Relaxed crystal structures

Li2MnV3O8 (R3), relaxed in r2SCAN+U:
{"group": "R3", "cell": {"a": 5.86, "c": 14.617}, "sites": [["Li", "3a", 0, 0, 0], ["Li", "3a", 0, 0, 0.381], ["Mn", "3a", 0, 0, 0.6266], ["V", "9b", 0.153, 0.3403, 0.8356], ["O", "3a", 0, 0, 0.2447], ["O", "3a", 0, 0, 0.7655], ["O", "9b", 0.0284, 0.4979, 0.7648], ["O", "9b", 0.1676, 0.8045, 0.573]]}

MgV2O3 (P63/mmc), relaxed in r2SCAN+U:
{"group": "P6_3/mmc", "cell": {"a": 2.987, "c": 15.213}, "sites": [["Mg", "2a", 0, 0, 0], ["V", "4f", "2/3", "1/3", 0.1643], ["O", "4f", "1/3", "2/3", 0.078], ["O", "2b", 0, 0, 0.25]]}

MgV3O4 (R-3m), relaxed in r2SCAN+U:
{"group": "R-3m", "cell": {"a": 2.982, "c": 30.709}, "sites": [["Mg", "3a", 0, 0, 0], ["V", "3b", 0, 0, 0.5], ["V", "6c", 0, 0, 0.4148], ["O", "6c", 0, 0, 0.2947], ["O", "6c", 0, 0, 0.124]]}

TiV4O6 (P-31m), relaxed in r2SCAN+U:
{"group": "P-31m", "cell": {"a": 5.003, "c": 5.161}, "sites": [["Ti", "1a", 0, 0, 0], ["V", "2c", "1/3", "2/3", 0], ["V", "2d", "1/3", "2/3", 0.5], ["O", "6k", 0.3294, 0, 0.2354]]}

LiAlV4O6 (P-31m), relaxed in r2SCAN+U:
{"group": "P-31m", "cell": {"a": 5.047, "c": 5.043}, "sites": [["Al", "1a", 0, 0, 0], ["Li", "1b", 0, 0, 0.5], ["V", "2c", "1/3", "2/3", 0], ["V", "2d", "1/3", "2/3", 0.5], ["O", "6k", 0.3098, 0, 0.2348]]}

MgV5O6 (R-3m), relaxed in r2SCAN+U:
{"group": "R-3m", "cell": {"a": 2.977, "c": 46.483}, "sites": [["Mg", "3a", 0, 0, 0], ["V", "3b", 0, 0, 0.5], ["V", "6c", 0, 0, 0.4436], ["V", "6c", 0, 0, 0.3872], ["O", "6c", 0, 0, 0.3078], ["O", "6c", 0, 0, 0.082], ["O", "6c", 0, 0, 0.1949]]}

MgV2O3 (P63/mcm), relaxed in r2SCAN+U:
{"group": "P6_3/mcm", "cell": {"a": 5.119, "c": 5.189}, "sites": [["Mg", "2b", 0, 0, 0], ["V", "4d", "1/3", "2/3", 0], ["O", "6g", 0.3221, 0, 0.25]]}

MgV6O7 (R3m), relaxed in r2SCAN+U:
{"group": "R3m", "cell": {"a": 2.954, "c": 55.366}, "sites": [["Mg", "3a", 0, 0, 0.3123], ["V", "3a", 0, 0, 0.0243], ["V", "3a", 0, 0, 0.0717], ["V", "3a", 0, 0, 0.121], ["V", "3a", 0, 0, 0.1683], ["V", "3a", 0, 0, 0.2176], ["V", "3a", 0, 0, 0.265], ["O", "3a", 0, 0, 0.667], ["O", "3a", 0, 0, 0.763], ["O", "3a", 0, 0, 0.8596], ["O", "3a", 0, 0, 0.9563], ["O", "3a", 0, 0, 0.3814], ["O", "3a", 0, 0, 0.478], ["O", "3a", 0, 0, 0.5746]]}
